Relaxed structures: Fm-3m LaBi(100) on P63mc CdBr2(0001) [4H polytype]

3 cells of LaBi(100) on 5 of CdBr2(0001), with [001] along [1-100]; the film is strained by +4.2% and +0.3% in the plane and −0.4% along its normal. The learned potential PET-MAD placed the film on the substrate, for up to three pairs of terminations. DFT then relaxed up to 6 Å on each side of the interface, with the rest of the substrate held and the rest of the film rigid, and the same atoms of each slab alone.

The interface (12 Bi, 40 Br, 20 Cd and 12 La atoms), relaxed in r2SCAN+rVV10:
84
Lattice="0 6.9108 0 -9.9749 -3.4554 0 0 0 50.4" pbc="T T F"
Br -5.985 -1.156 7.538
Br -7.98 2.3 7.538
Br -3.99 2.3 7.538
Br 0 2.299 7.538
Br -1.995 5.755 7.538
Cd -7.979 -2.307 9.099
Cd -9.974 1.148 9.099
Cd -5.984 1.148 9.099
Cd -1.994 1.148 9.099
Cd -3.989 4.603 9.099
Br -7.98 -0.004 10.66
Br -3.99 -0.004 10.66
Br -5.985 3.451 10.66
Br -1.995 3.451 10.66
Br 0 6.907 10.66
Br -7.98 -2.304 13.802
Br -5.985 1.152 13.802
Br -1.995 1.152 13.802
Br -3.99 4.607 13.802
Br 0 4.607 13.802
Cd -5.985 -1.152 15.373
Cd -7.98 2.304 15.373
Cd -3.99 2.304 15.373
Cd 0 2.304 15.373
Cd -1.995 5.759 15.373
Br -7.98 0 16.944
Br -3.99 0 16.944
Br 0 0 16.944
Br -5.985 3.455 16.944
Br -1.995 3.455 16.944
Br -5.985 -1.152 20.109
Br -7.98 2.304 20.109
Br -3.99 2.304 20.109
Br 0 2.304 20.109
Br -1.995 5.759 20.109
Cd -7.98 -2.304 21.679
Cd -5.985 1.152 21.679
Cd -1.995 1.152 21.679
Cd -3.99 4.607 21.679
Cd 0 4.607 21.679
Br -7.98 0 23.25
Br -3.99 0 23.25
Br 0 0 23.25
Br -5.985 3.455 23.25
Br -1.995 3.455 23.25
Br -3.975 4.617 26.207
Br -6.084 1.158 26.32
Br -1.871 1.156 26.335
Br -8.043 -2.33 26.502
Br -9.898 1.121 26.51
Cd -3.979 2.301 27.707
Cd -5.946 -1.165 27.83
Cd -2.014 5.743 27.847
Cd -7.938 2.291 28.107
Cd -0.015 2.291 28.123
Br -3.982 0.023 29.312
Br -5.852 3.462 29.442
Br -2.108 3.459 29.461
Br -7.887 -0.038 29.643
Br -0.059 6.87 29.651
Bi -3.922 -0.018 32.995
Bi -7.258 3.44 32.992
Bi -0.589 3.44 32.991
La -7.262 -0.013 33.085
La -0.588 -0.013 33.086
La -3.922 3.438 33.09
Bi -7.246 -0.015 36.332
La -3.922 -0.015 36.291
Bi -0.6 -0.015 36.334
La -7.252 3.441 36.286
Bi -3.923 3.44 36.323
La -0.594 3.44 36.286
La -7.247 -0.014 39.646
Bi -3.923 -0.017 39.569
La -0.597 -0.014 39.646
Bi -7.248 3.439 39.569
La -3.922 3.442 39.646
Bi -0.598 3.439 39.569
La -3.923 -0.013 42.757
La -7.248 3.443 42.757
La -0.598 3.443 42.757
Bi -7.245 -0.012 42.915
Bi -0.595 -0.012 42.915
Bi -3.92 3.444 42.915

The strained slab of Fm-3m LaBi(100) alone (12 Bi and 12 La atoms), relaxed in r2SCAN+rVV10:
24
Lattice="0 6.9108 0 -9.9749 -3.4554 0 0 0 23.04" pbc="T T F"
Bi -3.919 -0.013 6.54
Bi -7.244 3.443 6.54
Bi -0.594 3.443 6.54
La -7.244 -0.013 6.703
La -0.594 -0.013 6.703
La -3.919 3.442 6.703
Bi -7.243 -0.016 9.922
La -3.918 -0.017 9.854
Bi -0.593 -0.016 9.922
La -7.243 3.439 9.854
Bi -3.918 3.439 9.922
La -0.593 3.439 9.854
Bi -3.918 -0.025 13.147
Bi -7.243 3.43 13.147
Bi -0.593 3.43 13.147
La -7.242 -0.022 13.225
La -0.593 -0.022 13.225
La -3.917 3.433 13.225
La -3.918 -0.021 16.336
La -7.243 3.434 16.336
La -0.593 3.434 16.336
Bi -7.24 -0.02 16.494
Bi -0.59 -0.02 16.494
Bi -3.915 3.435 16.494
